Relaxed structures: P4/mbm Mo3B2(100) on Pnma ThS2(001)

5 cells of Mo3B2(100) on 3 of ThS2(001), with [01-2] along [1-10]; the film is strained by +3.5% and −4.4% in the plane and +0.4% along its normal. The learned potential PET-MAD placed the film on the substrate, for up to three pairs of terminations. DFT then relaxed up to 6 Å on each side of the interface, with the rest of the substrate held and the rest of the film rigid, and the same atoms of each slab alone.

The interface (40 B, 60 Mo, 72 S and 36 Th atoms), relaxed in r2SCAN+rVV10:
208
Lattice="4.2853 7.2693 0 -8.5707 7.2693 0 0 0 50.4" pbc="T T F"
S -3.216 3.367 6.66
S 1.069 3.367 6.66
S -3.216 10.636 6.66
S -5.36 6.24 7.382
S -1.075 6.24 7.382
S 3.211 6.24 7.382
Th -1.076 1.849 7.508
Th -5.362 9.118 7.508
Th -1.076 9.118 7.508
S -7.501 8.184 8.967
S -3.215 8.184 8.967
S 1.07 8.184 8.967
Th -3.222 5.428 9.06
Th 1.063 5.428 9.06
Th -3.222 12.698 9.06
S -1.074 3.477 9.71
S -5.36 10.746 9.71
S -1.074 10.746 9.71
S -5.357 7.063 11.146
S -1.072 7.063 11.146
S 3.213 7.063 11.146
Th -7.499 9.051 11.593
Th -3.214 9.051 11.593
Th 1.071 9.051 11.593
S -3.214 4.651 11.924
S 1.071 4.651 11.924
S -3.214 11.92 11.924
S -1.071 2.619 13.132
S -5.357 9.888 13.132
S -1.071 9.888 13.132
Th -5.357 5.446 13.55
Th -1.071 5.446 13.55
Th -5.357 12.715 13.55
S -7.499 7.479 13.955
S -3.214 7.479 13.955
S 1.071 7.479 13.955
S -3.214 3.844 15.412
S 1.071 3.844 15.412
S -3.214 11.113 15.412
Th -1.071 1.812 15.818
Th -5.357 9.081 15.818
Th -1.071 9.081 15.818
S -5.357 6.253 16.236
S -1.071 6.253 16.236
S 3.214 6.253 16.236
S -7.499 8.285 17.444
S -3.214 8.285 17.444
S 1.071 8.285 17.444
Th -3.214 5.458 17.862
Th 1.071 5.458 17.862
Th -3.214 12.727 17.862
S -1.071 3.425 18.268
S -5.357 10.695 18.268
S -1.071 10.695 18.268
S -5.357 7.06 19.724
S -1.071 7.06 19.724
S 3.214 7.06 19.724
Th 1.071 1.823 20.13
Th -3.214 9.092 20.13
Th 1.071 9.092 20.13
S -3.214 4.651 20.548
S 1.071 4.651 20.548
S -3.214 11.92 20.548
S -1.071 2.619 21.756
S -5.357 9.888 21.756
S -1.071 9.888 21.756
Th -5.357 5.446 22.174
Th -1.071 5.446 22.174
Th -5.357 12.715 22.174
S -7.499 7.479 22.58
S -3.214 7.479 22.58
S 1.071 7.479 22.58
S -3.214 3.844 24.036
S 1.071 3.844 24.036
S -3.214 11.113 24.036
Th -1.071 1.812 24.442
Th -5.357 9.081 24.442
Th -1.071 9.081 24.442
S -5.357 6.253 24.86
S -1.071 6.253 24.86
S 3.214 6.253 24.86
S -7.499 8.285 26.068
S -3.214 8.285 26.068
S 1.071 8.285 26.068
Th -3.202 12.694 26.43
Th -3.216 5.457 26.485
Th 1.077 5.466 26.491
S -5.341 10.703 26.923
S -1.022 10.655 26.868
S -1.106 3.441 26.958
S -1.06 7.062 28.243
S 3.09 7.165 28.219
S -5.376 7.259 28.447
Th 0.92 1.789 28.703
Th 0.949 9.24 28.741
Th -3.235 9.048 28.791
S -3.014 11.799 29.055
S 1.184 4.508 29.211
S -3.449 4.682 29.201
S -1.207 2.623 30.536
Th -1.082 5.401 30.512
Th -5.143 12.787 30.461
S -1.165 9.466 30.628
S -7.455 7.476 30.926
Th -5.561 5.193 31.21
S -3.529 7.116 31.404
S -4.714 10.107 31.494
S 1.664 7.138 31.793
Mo -2.888 8.978 32.878
Mo -1.27 3.084 32.987
Mo 3.938 7.46 32.982
Mo -2.184 6.063 33.112
Mo -3.82 11.79 33.069
B -0.209 4.983 33.349
B 0.726 2.062 33.407
B -6.914 6.394 33.396
B -0.958 7.887 33.418
B -1.738 10.827 33.391
Mo 2.066 5.569 33.749
Mo -3.755 4.06 33.837
Mo -4.659 7.024 33.764
Mo 1.304 8.374 33.796
Mo -5.584 9.866 33.771
B -0.602 1.709 34.611
B -1.437 4.607 34.646
B -3.094 10.458 34.628
B -4.01 13.377 34.608
B -2.303 7.615 34.669
Mo 0.74 3.626 35.004
Mo -0.147 6.526 35.046
Mo -6.95 7.99 35.012
Mo -0.951 9.443 34.997
Mo -1.8 12.354 35.042
Mo -3.216 5.805 35.822
Mo 2.787 7.24 35.82
Mo -4.072 8.719 35.791
Mo -4.917 11.608 35.801
Mo -2.316 2.893 35.856
B 1.571 5.364 36.227
B -5.278 6.84 36.245
B 0.723 8.288 36.245
B -6.152 9.744 36.237
B -4.415 3.929 36.267
Mo 0.072 1.895 36.922
Mo -0.78 4.802 36.94
Mo -1.653 7.727 36.947
Mo -2.509 10.631 36.924
Mo -3.358 13.538 36.931
B -3.092 4.269 37.574
B 2.91 5.707 37.561
B -3.96 7.184 37.561
B 2.054 8.613 37.573
B -4.813 10.081 37.553
Mo 1.612 3.83 37.984
Mo -5.248 5.288 37.99
Mo 0.752 6.737 37.986
Mo -6.088 8.191 37.978
Mo -0.109 9.649 37.972
Mo -1.374 3.101 38.899
Mo -2.231 6.009 38.899
Mo 3.768 7.463 38.899
Mo -3.088 8.917 38.899
Mo -3.945 11.825 38.899
B 0.759 2.073 39.262
B -0.098 4.98 39.262
B -6.955 6.434 39.262
B -0.955 7.888 39.262
B -1.812 10.796 39.262
Mo -3.778 4.089 39.897
Mo 2.221 5.543 39.897
Mo -4.635 6.997 39.897
Mo 1.364 8.451 39.897
Mo -5.492 9.905 39.897
B -0.581 1.746 40.612
B -1.438 4.653 40.612
B -2.295 7.561 40.612
B -3.152 10.469 40.612
B -4.009 13.377 40.612
Mo 0.654 3.608 41.013
Mo -0.203 6.516 41.013
Mo -7.06 7.97 41.013
Mo -1.06 9.423 41.013
Mo -1.917 12.331 41.013
Mo -2.262 2.905 41.853
Mo -3.119 5.812 41.853
Mo 2.881 7.266 41.853
Mo -3.976 8.72 41.853
Mo -4.833 11.628 41.853
B -4.449 3.918 42.184
B 1.551 5.372 42.184
B -5.306 6.826 42.184
B 0.694 8.28 42.184
B -6.163 9.734 42.184
Mo 0.076 1.885 43.021
Mo -0.781 4.793 43.021
Mo -1.638 7.701 43.021
Mo -2.495 10.608 43.021
Mo -3.352 13.516 43.021
B -3.195 4.25 43.449
B 2.805 5.704 43.449
B -4.052 7.158 43.449
B 1.948 8.612 43.449
B -4.909 10.065 43.449
Mo 1.715 3.844 43.779
Mo -5.142 5.298 43.779
Mo 0.858 6.752 43.779
Mo -5.999 8.206 43.779
Mo 0.001 9.66 43.779

The strained slab of P4/mbm Mo3B2(100) alone (40 B and 60 Mo atoms), relaxed in r2SCAN+rVV10:
100
Lattice="4.2853 7.2693 0 -8.5707 7.2693 0 0 0 24" pbc="T T F"
Mo -1.299 3.097 6.659
Mo -2.156 6.005 6.659
Mo 3.843 7.458 6.659
Mo -3.013 8.912 6.659
Mo -3.87 11.82 6.659
B 0.689 2.049 6.974
B -0.168 4.957 6.974
B -7.024 6.411 6.974
B -1.025 7.865 6.974
B -1.882 10.773 6.974
Mo -3.805 4.053 7.376
Mo 2.194 5.507 7.375
Mo -4.662 6.961 7.376
Mo 1.337 8.415 7.375
Mo -5.519 9.869 7.376
B -0.582 1.732 8.234
B -1.439 4.639 8.234
B -2.296 7.547 8.234
B -3.154 10.455 8.234
B -4.011 13.363 8.234
Mo 0.786 3.628 8.59
Mo -0.072 6.536 8.59
Mo -6.928 7.99 8.59
Mo -0.929 9.444 8.59
Mo -1.786 12.351 8.59
Mo -2.34 2.885 9.396
Mo -3.197 5.792 9.396
Mo 2.802 7.246 9.396
Mo -4.054 8.7 9.396
Mo -4.911 11.608 9.396
B -4.423 3.919 9.827
B 1.576 5.372 9.827
B -5.28 6.826 9.827
B 0.719 8.28 9.827
B -6.138 9.734 9.827
Mo 0.084 1.903 10.503
Mo -0.774 4.811 10.503
Mo -1.631 7.719 10.503
Mo -2.488 10.627 10.503
Mo -3.345 13.534 10.503
B -3.084 4.257 11.148
B 2.916 5.711 11.148
B -3.941 7.165 11.148
B 2.059 8.618 11.148
B -4.798 10.072 11.148
Mo 1.625 3.826 11.557
Mo -5.231 5.28 11.557
Mo 0.768 6.734 11.557
Mo -6.088 8.188 11.558
Mo -0.089 9.642 11.557
Mo -1.364 3.098 12.473
Mo -2.221 6.006 12.473
Mo 3.778 7.46 12.473
Mo -3.078 8.914 12.473
Mo -3.936 11.821 12.473
B 0.769 2.07 12.836
B -0.088 4.977 12.836
B -6.945 6.431 12.836
B -0.945 7.885 12.836
B -1.802 10.793 12.836
Mo -3.768 4.086 13.471
Mo 2.231 5.54 13.471
Mo -4.625 6.994 13.471
Mo 1.374 8.448 13.471
Mo -5.482 9.902 13.471
B -0.571 1.743 14.186
B -1.428 4.65 14.186
B -2.285 7.558 14.186
B -3.142 10.466 14.186
B -3.999 13.373 14.186
Mo 0.664 3.605 14.587
Mo -0.193 6.513 14.587
Mo -7.05 7.966 14.587
Mo -1.05 9.42 14.587
Mo -1.907 12.328 14.587
Mo -2.252 2.901 15.427
Mo -3.109 5.809 15.427
Mo 2.891 7.263 15.427
Mo -3.966 8.717 15.427
Mo -4.823 11.625 15.427
B -4.439 3.915 15.758
B 1.561 5.369 15.758
B -5.296 6.823 15.758
B 0.704 8.277 15.758
B -6.153 9.731 15.758
Mo 0.086 1.882 16.595
Mo -0.771 4.79 16.595
Mo -1.628 7.698 16.595
Mo -2.485 10.605 16.595
Mo -3.342 13.513 16.595
B -3.185 4.247 17.023
B 2.815 5.701 17.023
B -4.042 7.155 17.023
B 1.958 8.608 17.023
B -4.899 10.062 17.023
Mo 1.725 3.841 17.353
Mo -5.132 5.295 17.353
Mo 0.868 6.749 17.353
Mo -5.989 8.203 17.353
Mo 0.011 9.656 17.353

The interface (40 B, 60 Mo, 72 S and 36 Th atoms), relaxed in r2SCAN+rVV10:
208
Lattice="4.2853 7.2693 0 -8.5707 7.2693 0 0 0 50.4" pbc="T T F"
S -3.216 3.367 6.686
S 1.069 3.367 6.686
S -3.216 10.636 6.686
S -5.36 6.24 7.408
S -1.075 6.24 7.408
S 3.211 6.24 7.408
Th -1.076 1.849 7.534
Th -5.362 9.118 7.534
Th -1.076 9.118 7.534
S -7.501 8.184 8.993
S -3.215 8.184 8.993
S 1.07 8.184 8.993
Th -3.222 5.428 9.086
Th 1.063 5.428 9.086
Th -3.222 12.698 9.086
S -1.074 3.477 9.737
S -5.36 10.746 9.737
S -1.074 10.746 9.737
S -5.357 7.063 11.172
S -1.072 7.063 11.172
S 3.213 7.063 11.172
Th -7.499 9.051 11.619
Th -3.214 9.051 11.619
Th 1.071 9.051 11.619
S -3.214 4.651 11.95
S 1.071 4.651 11.95
S -3.214 11.92 11.95
S -1.071 2.619 13.158
S -5.357 9.888 13.158
S -1.071 9.888 13.158
Th -5.357 5.446 13.576
Th -1.071 5.446 13.576
Th -5.357 12.715 13.576
S -7.499 7.479 13.982
S -3.214 7.479 13.982
S 1.071 7.479 13.982
S -3.214 3.844 15.438
S 1.071 3.844 15.438
S -3.214 11.113 15.438
Th -1.071 1.812 15.844
Th -5.357 9.081 15.844
Th -1.071 9.081 15.844
S -5.357 6.253 16.262
S -1.071 6.253 16.262
S 3.214 6.253 16.262
S -7.499 8.285 17.47
S -3.214 8.285 17.47
S 1.071 8.285 17.47
Th -3.214 5.458 17.888
Th 1.071 5.458 17.888
Th -3.214 12.727 17.888
S -1.071 3.425 18.294
S -5.357 10.695 18.294
S -1.071 10.695 18.294
S -5.357 7.06 19.75
S -1.071 7.06 19.75
S 3.214 7.06 19.75
Th 1.071 1.823 20.156
Th -3.214 9.092 20.156
Th 1.071 9.092 20.156
S -3.214 4.651 20.574
S 1.071 4.651 20.574
S -3.214 11.92 20.574
S -1.071 2.619 21.782
S -5.357 9.888 21.782
S -1.071 9.888 21.782
Th -5.357 5.446 22.2
Th -1.071 5.446 22.2
Th -5.357 12.715 22.2
S -7.499 7.479 22.606
S -3.214 7.479 22.606
S 1.071 7.479 22.606
S -3.214 3.844 24.062
S 1.071 3.844 24.062
S -3.214 11.113 24.062
Th -1.071 1.812 24.468
Th -5.357 9.081 24.468
Th -1.071 9.081 24.468
S -5.357 6.253 24.886
S -1.071 6.253 24.886
S 3.214 6.253 24.886
S -7.499 8.285 26.094
S -3.214 8.285 26.094
S 1.071 8.285 26.094
Th 1.104 5.439 26.449
Th -3.238 5.463 26.452
Th -3.207 12.705 26.567
S -5.225 10.677 26.917
S -1.143 10.665 26.908
S -1.127 3.399 26.973
S -1.129 7.165 28.205
S 3.171 6.954 28.342
S -5.357 7.115 28.353
Th 0.905 1.741 28.819
Th 1.094 8.973 28.847
Th -3.262 9.19 28.776
S 1.169 4.465 29.008
S -3.384 4.538 29.068
S -3.075 11.882 29.346
Th -1.086 5.349 30.297
S -5.587 9.533 30.583
S -0.893 9.806 30.668
S -1.15 2.662 30.783
Th -4.976 5.741 30.903
Th -5.408 12.35 30.934
S 1.031 7.02 30.982
S -8.266 7.519 31.32
S -2.724 7.451 31.375
Mo 1.17 2.345 32.439
Mo -0.552 8.068 32.545
Mo -6.642 6.529 32.636
Mo 0.393 5.362 32.745
Mo -1.573 10.859 32.697
B -3.633 4.269 33.31
B -5.295 10.121 33.37
B 2.553 5.727 33.475
B -4.544 7.12 33.463
B 1.604 8.632 33.461
Mo -1.337 3.237 33.568
Mo -2.347 6.164 33.569
Mo 3.82 7.599 33.691
Mo -3.154 8.992 33.709
Mo -3.869 11.909 33.817
Mo 1.653 3.96 34.589
Mo -6.107 8.311 34.575
Mo -0.073 9.743 34.583
Mo -5.229 5.345 34.671
Mo 0.833 6.876 34.664
B 0.336 2.089 34.851
B -0.578 4.97 34.864
B -1.373 7.854 34.875
B -7.358 6.441 34.971
B -2.236 10.743 34.987
Mo -2.798 4.415 35.55
Mo -3.658 7.306 35.62
Mo 2.347 8.826 35.636
Mo 3.187 5.896 35.669
Mo -4.55 10.194 35.65
B -6.017 6.765 36.336
B -0.006 8.233 36.348
B -6.863 9.674 36.316
B -0.851 11.109 36.347
B 0.881 5.311 36.364
Mo -0.398 3.438 36.629
Mo -1.276 6.333 36.647
Mo -8.143 7.805 36.681
Mo -2.136 9.225 36.674
Mo -3.015 12.144 36.709
Mo -4.264 5.606 37.631
Mo 1.734 7.076 37.643
Mo -5.134 8.517 37.631
Mo 0.876 9.984 37.639
Mo -5.973 11.432 37.648
B -2.133 4.587 37.945
B -1.279 1.693 37.959
B -2.995 7.48 37.964
B -3.853 10.392 37.978
B -4.707 13.318 37.983
Mo 1.045 2.231 38.657
Mo 0.188 5.138 38.657
Mo -6.669 6.592 38.657
Mo -0.669 8.046 38.657
Mo -1.527 10.954 38.657
B -3.498 4.246 39.344
B 2.501 5.7 39.344
B -4.356 7.154 39.344
B 1.644 8.607 39.344
B -5.213 10.061 39.344
Mo -1.33 3.222 39.672
Mo -2.187 6.13 39.672
Mo 3.813 7.583 39.672
Mo -3.044 9.037 39.672
Mo -3.901 11.945 39.672
Mo 1.598 3.93 40.604
Mo -5.259 5.384 40.604
Mo 0.74 6.838 40.604
Mo -6.116 8.291 40.604
Mo -0.117 9.745 40.604
B 0.334 2.055 41.06
B -0.523 4.963 41.06
B -7.38 6.417 41.06
B -1.38 7.871 41.06
B -2.237 10.778 41.06
Mo -2.838 4.405 41.618
Mo 3.161 5.859 41.618
Mo -3.695 7.313 41.618
Mo 2.304 8.766 41.618
Mo -4.552 10.22 41.618
B 0.851 5.293 42.379
B -6.005 6.746 42.379
B -0.006 8.2 42.379
B -6.862 9.654 42.379
B -0.863 11.108 42.379
Mo -0.427 3.427 42.79
Mo -1.284 6.335 42.79
Mo -8.14 7.789 42.79
Mo -2.141 9.243 42.79
Mo -2.998 12.151 42.79
Mo -4.199 5.606 43.482
Mo 1.8 7.059 43.482
Mo -5.056 8.513 43.482
Mo 0.943 9.967 43.482
Mo -5.913 11.421 43.482
B -1.355 1.645 43.782
B -2.212 4.553 43.782
B -3.07 7.46 43.782
B -3.927 10.368 43.782
B -4.784 13.276 43.782

The strained slab of P4/mbm Mo3B2(100) alone (40 B and 60 Mo atoms), relaxed in r2SCAN+rVV10:
100
Lattice="4.2853 7.2693 0 -8.5707 7.2693 0 0 0 25.6" pbc="T T F"
Mo 1.132 2.279 7.224
Mo 0.275 5.187 7.224
Mo -6.582 6.641 7.224
Mo -0.582 8.095 7.224
Mo -1.439 11.002 7.224
B -3.578 4.257 7.953
B 2.421 5.711 7.953
B -4.435 7.165 7.953
B 1.564 8.619 7.953
B -5.293 10.073 7.953
Mo -1.376 3.217 8.257
Mo -2.233 6.125 8.257
Mo 3.766 7.579 8.257
Mo -3.09 9.033 8.257
Mo -3.947 11.941 8.257
Mo 1.604 3.937 9.135
Mo -5.252 5.391 9.135
Mo 0.747 6.845 9.135
Mo -6.109 8.299 9.135
Mo -0.11 9.753 9.135
B 0.317 2.059 9.458
B -0.54 4.967 9.458
B -7.396 6.421 9.458
B -1.397 7.874 9.458
B -2.254 10.782 9.458
Mo -2.836 4.418 10.172
Mo 3.163 5.872 10.172
Mo -3.693 7.326 10.172
Mo 2.306 8.78 10.172
Mo -4.551 10.234 10.172
B 0.842 5.313 10.886
B -6.014 6.767 10.886
B -0.015 8.22 10.886
B -6.871 9.674 10.886
B -0.872 11.128 10.886
Mo -0.431 3.429 11.216
Mo -1.288 6.337 11.216
Mo -8.145 7.791 11.216
Mo -2.145 9.245 11.216
Mo -3.002 12.152 11.216
Mo -4.282 5.615 12.182
Mo 1.718 7.069 12.182
Mo -5.139 8.523 12.182
Mo 0.861 9.977 12.182
Mo -5.996 11.431 12.182
B -1.293 1.676 12.514
B -2.15 4.584 12.514
B -3.007 7.492 12.514
B -3.864 10.399 12.514
B -4.721 13.307 12.514
Mo 1.027 2.23 13.202
Mo 0.17 5.138 13.202
Mo -6.686 6.592 13.202
Mo -0.687 8.046 13.202
Mo -1.544 10.954 13.202
B -3.516 4.246 13.889
B 2.484 5.7 13.889
B -4.373 7.153 13.889
B 1.626 8.607 13.889
B -5.23 10.061 13.889
Mo -1.347 3.222 14.217
Mo -2.204 6.129 14.217
Mo 3.795 7.583 14.217
Mo -3.061 9.037 14.217
Mo -3.918 11.945 14.217
Mo 1.58 3.93 15.15
Mo -5.276 5.384 15.15
Mo 0.723 6.837 15.15
Mo -6.133 8.291 15.15
Mo -0.134 9.745 15.15
B 0.317 2.055 15.606
B -0.54 4.963 15.606
B -7.397 6.417 15.606
B -1.397 7.87 15.606
B -2.255 10.778 15.606
Mo -2.856 4.405 16.164
Mo 3.144 5.859 16.164
Mo -3.713 7.312 16.164
Mo 2.287 8.766 16.164
Mo -4.57 10.22 16.164
B 0.834 5.292 16.924
B -6.023 6.746 16.924
B -0.023 8.2 16.924
B -6.88 9.654 16.924
B -0.88 11.108 16.924
Mo -0.444 3.427 17.335
Mo -1.301 6.335 17.335
Mo -8.158 7.789 17.335
Mo -2.158 9.243 17.335
Mo -3.015 12.15 17.335
Mo -4.216 5.605 18.027
Mo 1.783 7.059 18.027
Mo -5.073 8.513 18.027
Mo 0.926 9.967 18.027
Mo -5.931 11.421 18.027
B -1.373 1.645 18.328
B -2.23 4.553 18.328
B -3.087 7.46 18.328
B -3.944 10.368 18.328
B -4.801 13.276 18.328

The interface (40 B, 60 Mo, 72 S and 36 Th atoms), relaxed in r2SCAN+rVV10:
208
Lattice="4.2853 7.2693 0 -8.5707 7.2693 0 0 0 50.4" pbc="T T F"
S -3.216 3.367 6.614
S 1.069 3.367 6.614
S -3.216 10.636 6.614
S -5.36 6.24 7.336
S -1.075 6.24 7.336
S 3.211 6.24 7.336
Th -1.076 1.849 7.462
Th -5.362 9.118 7.462
Th -1.076 9.118 7.462
S -7.501 8.184 8.921
S -3.215 8.184 8.921
S 1.07 8.184 8.921
Th -3.222 5.428 9.014
Th 1.063 5.428 9.014
Th -3.222 12.698 9.014
S -1.074 3.477 9.665
S -5.36 10.746 9.665
S -1.074 10.746 9.665
S -5.357 7.063 11.1
S -1.072 7.063 11.1
S 3.213 7.063 11.1
Th -7.499 9.051 11.547
Th -3.214 9.051 11.547
Th 1.071 9.051 11.547
S -3.214 4.651 11.878
S 1.071 4.651 11.878
S -3.214 11.92 11.878
S -1.071 2.619 13.086
S -5.357 9.888 13.086
S -1.071 9.888 13.086
Th -5.357 5.446 13.504
Th -1.071 5.446 13.504
Th -5.357 12.715 13.504
S -7.499 7.479 13.91
S -3.214 7.479 13.91
S 1.071 7.479 13.91
S -3.214 3.844 15.366
S 1.071 3.844 15.366
S -3.214 11.113 15.366
Th -1.071 1.812 15.772
Th -5.357 9.081 15.772
Th -1.071 9.081 15.772
S -5.357 6.253 16.19
S -1.071 6.253 16.19
S 3.214 6.253 16.19
S -7.499 8.285 17.398
S -3.214 8.285 17.398
S 1.071 8.285 17.398
Th -3.214 5.458 17.816
Th 1.071 5.458 17.816
Th -3.214 12.727 17.816
S -1.071 3.425 18.222
S -5.357 10.695 18.222
S -1.071 10.695 18.222
S -5.357 7.06 19.678
S -1.071 7.06 19.678
S 3.214 7.06 19.678
Th 1.071 1.823 20.084
Th -3.214 9.092 20.084
Th 1.071 9.092 20.084
S -3.214 4.651 20.502
S 1.071 4.651 20.502
S -3.214 11.92 20.502
S -1.071 2.619 21.71
S -5.357 9.888 21.71
S -1.071 9.888 21.71
Th -5.357 5.446 22.128
Th -1.071 5.446 22.128
Th -5.357 12.715 22.128
S -7.499 7.479 22.534
S -3.214 7.479 22.534
S 1.071 7.479 22.534
S -3.214 3.844 23.991
S 1.071 3.844 23.991
S -3.214 11.113 23.991
Th -1.071 1.812 24.396
Th -5.357 9.081 24.396
Th -1.071 9.081 24.396
S -5.357 6.253 24.814
S -1.071 6.253 24.814
S 3.214 6.253 24.814
S -7.499 8.285 26.022
S -3.214 8.285 26.022
S 1.071 8.285 26.022
Th 1.111 5.445 26.44
Th -3.217 5.456 26.39
Th -3.229 12.695 26.394
S -1.021 3.461 26.836
S -5.385 10.684 26.834
S -1.087 10.688 26.854
S -5.39 7.309 28.246
S 3.28 7.109 28.263
S -1.169 7.168 28.355
Th 0.903 2.006 28.576
Th 1.089 9.002 28.749
Th -3.266 9.053 28.902
S -3.262 4.514 29.023
S -3.263 11.828 29.039
S 1.291 4.643 29.176
S -1.149 2.501 30.343
Th -5.383 5.551 30.407
Th -1.097 5.36 30.629
Th -5.008 13.032 30.902
S -1.056 9.834 31.049
S 1.124 7.167 31.053
S -7.055 8.073 31.122
S -3.476 7.38 31.245
S -4.751 10.348 31.389
B -8.054 8.039 32.709
B -1.979 9.545 32.736
B -2.735 12.517 32.694
B -0.114 3.828 32.777
B -1.09 6.636 32.905
Mo 0.129 8.444 32.882
Mo -6.652 9.948 32.906
Mo -5.763 7.08 32.995
Mo 1.065 5.707 33.093
Mo -0.679 11.373 33.069
Mo -2.862 7.758 33.741
Mo -3.722 10.693 33.685
Mo -1.059 2.015 33.839
Mo -1.979 4.842 33.866
Mo -4.569 13.63 33.919
B -3.226 2.958 34.179
B -4.096 5.867 34.217
B -4.97 8.835 34.223
B -5.83 11.749 34.164
B 1.916 7.421 34.273
Mo 0.477 3.875 34.939
Mo -7.246 8.276 34.896
Mo -1.317 9.713 34.93
Mo -2.144 12.6 34.88
Mo -0.447 6.831 34.964
B -2.768 6.246 35.543
B -3.6 9.164 35.499
B -4.461 12.032 35.541
B -1.897 3.329 35.562
B 3.233 7.726 35.569
Mo -5.729 10.185 35.939
Mo -4.026 4.358 35.967
Mo 1.966 5.835 35.975
Mo -4.876 7.276 35.955
Mo 1.115 8.745 35.953
Mo -0.181 2.17 36.88
Mo -1.041 5.082 36.891
Mo -1.903 8.001 36.906
Mo -2.74 10.893 36.893
Mo -3.591 13.806 36.879
B 1.102 4.07 37.242
B -5.754 5.516 37.231
B 0.245 6.977 37.248
B -6.609 8.427 37.235
B -0.615 9.884 37.235
Mo -2.565 3.168 37.927
Mo -3.422 6.076 37.927
Mo 2.578 7.53 37.927
Mo -4.279 8.984 37.927
Mo -5.136 11.892 37.927
B -0.245 3.729 38.616
B -1.102 6.637 38.616
B -7.958 8.091 38.616
B -1.959 9.544 38.616
B -2.816 12.452 38.616
Mo 1.031 5.609 38.941
Mo -5.825 7.063 38.941
Mo 0.174 8.516 38.941
Mo -6.682 9.97 38.941
Mo -0.683 11.424 38.941
Mo -1.113 1.971 39.906
Mo -1.97 4.879 39.906
Mo -2.827 7.786 39.906
Mo -3.684 10.694 39.906
Mo -4.541 13.602 39.906
B -3.248 3.003 40.207
B -4.105 5.911 40.207
B 1.894 7.365 40.207
B -4.963 8.819 40.207
B -5.819 11.727 40.207
Mo 0.451 3.901 40.934
Mo -0.407 6.808 40.934
Mo -7.263 8.262 40.934
Mo -1.264 9.716 40.934
Mo -2.121 12.624 40.934
B -1.789 3.356 41.686
B -2.646 6.264 41.686
B 3.353 7.717 41.686
B -3.503 9.171 41.686
B -4.36 12.079 41.686
Mo -3.959 4.379 41.965
Mo 2.041 5.833 41.965
Mo -4.816 7.287 41.965
Mo 1.184 8.74 41.965
Mo -5.673 10.194 41.965
Mo -0.086 2.21 42.885
Mo -0.943 5.118 42.885
Mo -1.8 8.025 42.885
Mo -2.657 10.933 42.885
Mo -3.514 13.841 42.885
B 1.218 4.066 43.174
B -5.638 5.52 43.174
B 0.361 6.974 43.174
B -6.495 8.428 43.174
B -0.496 9.882 43.174
Mo -2.639 3.128 43.85
Mo -3.496 6.036 43.85
Mo 2.504 7.49 43.85
Mo -4.353 8.944 43.85
Mo -5.21 11.851 43.85

The strained slab of P4/mbm Mo3B2(100) alone (40 B and 60 Mo atoms), relaxed in r2SCAN+rVV10:
100
Lattice="4.2853 7.2693 0 -8.5707 7.2693 0 0 0 25.6" pbc="T T F"
B -0.165 3.766 7.232
B -1.022 6.673 7.232
B -7.878 8.127 7.232
B -1.879 9.581 7.232
B -2.736 12.489 7.232
Mo 0.954 5.616 7.564
Mo -5.902 7.069 7.564
Mo 0.097 8.523 7.564
Mo -6.76 9.977 7.564
Mo -0.76 11.431 7.564
Mo -1.065 1.973 8.293
Mo -1.922 4.881 8.293
Mo -2.779 7.789 8.293
Mo -3.636 10.697 8.293
Mo -4.493 13.604 8.293
B -3.207 3.02 8.639
B -4.064 5.928 8.639
B 1.935 7.381 8.639
B -4.921 8.835 8.639
B -5.779 11.743 8.639
Mo 0.467 3.916 9.42
Mo -0.39 6.824 9.42
Mo -7.246 8.278 9.42
Mo -1.247 9.732 9.42
Mo -2.104 12.639 9.42
B -1.878 3.347 9.996
B -2.735 6.255 9.995
B 3.264 7.709 9.995
B -3.593 9.163 9.995
B -4.45 12.07 9.995
Mo -3.985 4.389 10.435
Mo 2.014 5.843 10.435
Mo -4.842 7.296 10.435
Mo 1.157 8.75 10.435
Mo -5.699 10.204 10.435
Mo -0.173 2.186 11.373
Mo -1.03 5.094 11.373
Mo -1.887 8.002 11.373
Mo -2.744 10.91 11.373
Mo -3.601 13.817 11.373
B 1.13 4.08 11.716
B -5.726 5.533 11.716
B 0.273 6.987 11.716
B -6.583 8.441 11.716
B -0.584 9.895 11.716
Mo -2.548 3.179 12.406
Mo -3.405 6.086 12.406
Mo 2.594 7.54 12.406
Mo -4.263 8.994 12.406
Mo -5.12 11.902 12.406
B -0.228 3.739 13.095
B -1.085 6.647 13.095
B -7.942 8.101 13.095
B -1.942 9.555 13.095
B -2.8 12.462 13.095
Mo 1.048 5.619 13.42
Mo -5.809 7.073 13.42
Mo 0.191 8.527 13.42
Mo -6.666 9.981 13.42
Mo -0.667 11.434 13.42
Mo -1.097 1.981 14.385
Mo -1.954 4.889 14.385
Mo -2.811 7.797 14.385
Mo -3.668 10.704 14.385
Mo -4.525 13.612 14.385
B -3.232 3.014 14.686
B -4.089 5.921 14.686
B 1.911 7.375 14.686
B -4.946 8.829 14.686
B -5.803 11.737 14.686
Mo 0.467 3.911 15.413
Mo -0.39 6.819 15.413
Mo -7.247 8.273 15.413
Mo -1.247 9.726 15.413
Mo -2.104 12.634 15.413
B -1.772 3.366 16.165
B -2.63 6.274 16.165
B 3.37 7.728 16.165
B -3.486 9.182 16.165
B -4.344 12.089 16.165
Mo -3.942 4.389 16.443
Mo 2.057 5.843 16.443
Mo -4.799 7.297 16.443
Mo 1.2 8.751 16.443
Mo -5.656 10.205 16.443
Mo -0.07 2.22 17.364
Mo -0.927 5.128 17.364
Mo -1.784 8.036 17.364
Mo -2.641 10.943 17.364
Mo -3.498 13.851 17.364
B 1.235 4.076 17.653
B -5.622 5.53 17.653
B 0.378 6.984 17.653
B -6.479 8.438 17.653
B -0.479 9.892 17.653
Mo -2.622 3.139 18.329
Mo -3.479 6.046 18.329
Mo 2.52 7.5 18.329
Mo -4.336 8.954 18.329
Mo -5.193 11.862 18.329
